Relaxed point defects in Ti2SiN (P63/mmc)

Each is one defect in a periodic cell, named by the atoms that it adds and removes. Nearby atoms may have rearranged, and its site needn't be the most stable one. Unless it was free, the lattice is the bulk crystal's, which may come from another functional.

One N vacancy (N23Si24Ti48), relaxed in r2SCAN:
95
Lattice="-8.9116 -5.1451 0 8.9116 -5.1451 0 0 0 12.7992" pbc="T T T"
N -1.489 -7.711 0
N 1.489 -7.711 0
N -5.933 -5.145 0
N -2.971 -5.145 0
N 0 -5.145 0
N 2.971 -5.145 0
N 5.933 -5.145 0
N -4.456 -2.573 0
N -1.489 -2.58 0
N 1.489 -2.58 0
N 4.456 -2.573 0
Ti -2.977 -6.857 1.185
Ti 0 -6.877 1.18
Ti 2.977 -6.857 1.185
Ti -7.392 -4.268 1.201
Ti -4.45 -4.284 1.185
Ti -1.485 -4.294 1.185
Ti 1.485 -4.294 1.185
Ti 4.45 -4.284 1.185
Ti 7.392 -4.268 1.201
Ti 0 -1.755 1.201
Ti -2.956 -1.707 1.18
Ti 2.956 -1.707 1.18
Si 0 -8.601 3.202
Si -4.471 -6.012 3.199
Si -1.469 -6.011 3.199
Si 1.469 -6.011 3.199
Si 4.471 -6.012 3.199
Si -5.945 -3.432 3.199
Si -2.971 -3.412 3.199
Si 0 -3.426 3.199
Si 2.971 -3.412 3.199
Si 5.945 -3.432 3.199
Si -1.463 -0.845 3.202
Si 1.463 -0.845 3.202
Ti -2.971 -6.859 5.211
Ti 0 -6.861 5.223
Ti 2.971 -6.859 5.211
Ti -7.424 -4.286 5.212
Ti -4.455 -4.287 5.211
Ti -1.485 -4.289 5.211
Ti 1.485 -4.289 5.211
Ti 4.455 -4.287 5.211
Ti 7.424 -4.286 5.212
Ti -2.97 -1.715 5.223
Ti 0 -1.718 5.212
Ti 2.97 -1.715 5.223
N -1.486 -7.717 6.4
N 1.486 -7.717 6.4
N -5.94 -5.145 6.4
N -2.971 -5.145 6.4
N 0 -5.145 6.4
N 2.971 -5.145 6.4
N 5.94 -5.145 6.4
N -4.456 -2.573 6.4
N -1.486 -2.573 6.4
N 1.486 -2.573 6.4
N 4.456 -2.573 6.4
N 0 0 6.4
Ti 0 -8.573 7.587
Ti -4.455 -6.003 7.588
Ti -1.485 -6.001 7.588
Ti 1.485 -6.001 7.588
Ti 4.455 -6.003 7.588
Ti -5.942 -3.43 7.576
Ti -2.971 -3.431 7.588
Ti 0 -3.429 7.576
Ti 2.971 -3.431 7.588
Ti 5.942 -3.43 7.576
Ti -1.488 -0.859 7.587
Ti 1.488 -0.859 7.587
Si -2.971 -6.878 9.601
Si 0 -6.864 9.6
Si 2.971 -6.878 9.601
Si -7.449 -4.301 9.597
Si -4.471 -4.278 9.601
Si -1.469 -4.279 9.601
Si 1.469 -4.279 9.601
Si 4.471 -4.278 9.601
Si 7.449 -4.301 9.597
Si -2.967 -1.713 9.6
Si 0 -1.689 9.597
Si 2.967 -1.713 9.6
Ti 0 -8.535 11.598
Ti -4.45 -6.006 11.614
Ti -1.485 -5.996 11.614
Ti 1.485 -5.996 11.614
Ti 4.45 -6.006 11.614
Ti -5.956 -3.439 11.619
Ti -2.977 -3.433 11.614
Ti 0 -3.413 11.619
Ti 2.977 -3.433 11.614
Ti 5.956 -3.439 11.619
Ti -1.52 -0.877 11.598
Ti 1.52 -0.877 11.598
